Relaxed structures from a DFT study of these cases:
- a layer of atomic O on the Ni/Si-terminated NiSi(111) surface; axes b < a < c, 10.4 O atoms/nm²
- subsurface interstitial O under the Ni/Si-terminated NiSi(111) surface; axes b < a < c
- inward diffusion of O at the Ni/Si-terminated NiSi(111) surface; axes b < a < c
- outward diffusion of O at the Ni/Si-terminated NiSi(111) surface; axes b < a < c
- the transition state for diffusion of O into the Ni/Si-terminated NiSi(111) surface; axes b < a < c

They can include metastable forms, forms that only their symmetry keeps from distorting, and reference structures, such as a clean host or a free molecule. Many lattices were held, and may come from another functional. Learned potentials proposed many of the starting structures, and made any amorphous part.

A slab (36 Ni, 8 O and 40 Si atoms), relaxed in rev-vdW-DF2 with the first 26 atoms held:
84
Lattice="10.154 0 0 -0.47 7.5943 0 0 0 24.3" pbc="T T F"
Si 8.977 0.833 5.5
Si 3.665 4.63 5.5
Ni 1.128 0.699 5.714
Ni 5.97 4.496 5.714
Si 5.958 2.223 5.849
Si 0.646 6.02 5.849
Si 3.379 1.497 5.925
Si 8.221 5.294 5.925
Ni 8.209 3.022 6.06
Ni 2.897 6.819 6.06
Si 0.36 2.887 6.274
Si 5.202 6.684 6.274
Ni 7.278 0.711 7.01
Ni 1.966 4.508 7.01
Ni 4.285 3.147 7.279
Ni 9.127 6.944 7.279
Si 1.049 0.97 8.015
Si 5.891 4.768 8.015
Ni 3.354 0.836 8.229
Ni 8.196 4.633 8.229
Si 5.605 1.635 8.44
Si 8.184 2.361 8.365
Si 0.293 5.432 8.44
Si 2.872 6.158 8.365
Ni 0.281 3.159 8.575
Ni 5.123 6.956 8.575
Si 2.588 3.024 8.773
Si 7.427 6.82 8.789
Ni 9.496 0.852 9.536
Ni 4.192 4.66 9.551
Ni 6.498 3.299 9.796
Ni 1.195 7.095 9.792
Si 3.256 1.139 10.519
Si 8.09 4.917 10.552
Ni 0.251 4.795 10.723
Ni 5.579 1.011 10.751
Si 0.229 2.517 10.881
Si 5.067 6.332 10.899
Si 7.827 1.787 10.965
Si 2.486 5.571 10.969
Ni 2.475 3.307 11.081
Ni 7.313 7.102 11.132
Si 4.794 3.171 11.29
Si 9.628 6.964 11.272
Ni 1.546 0.984 12.034
Ni 6.402 4.822 12.079
Ni 8.722 3.434 12.34
Ni 3.338 7.269 12.279
Si 0.118 5.123 13.046
Si 5.384 1.305 13.088
Ni 7.709 1.188 13.287
Ni 2.414 4.919 13.278
Si 4.63 5.724 13.334
Si 9.975 1.823 13.424
Si 2.401 2.664 13.39
Ni 4.607 3.428 13.52
Si 7.273 6.469 13.523
Ni 9.463 7.213 13.536
Si 6.974 3.33 13.824
Si 1.612 7.101 13.817
Ni 3.615 1.123 14.566
Ni 0.548 3.551 14.647
Ni 8.578 4.939 14.567
Ni 5.641 7.499 14.781
Ni 5.967 4.987 15.011
Ni 3.491 6.361 15.161
Si 7.744 1.142 15.685
Ni 10.017 1.321 15.829
Si 2.014 4.889 15.838
Si 2.049 2.204 15.864
Ni 1.467 7.44 16.073
Si 9.04 3.407 16.268
Si 4.879 0.569 16.513
O 7.418 2.653 16.683
Si 5.816 3.441 16.685
Si 8.82 5.94 16.66
O 2.556 3.56 16.756
O -0.247 7.175 16.806
O 4.954 2.106 17.134
Si 5.914 6.012 17.093
O 7.462 6.534 17.418
O 9.243 4.531 17.5
O 4.861 7.131 17.753
O 5.724 4.549 17.911
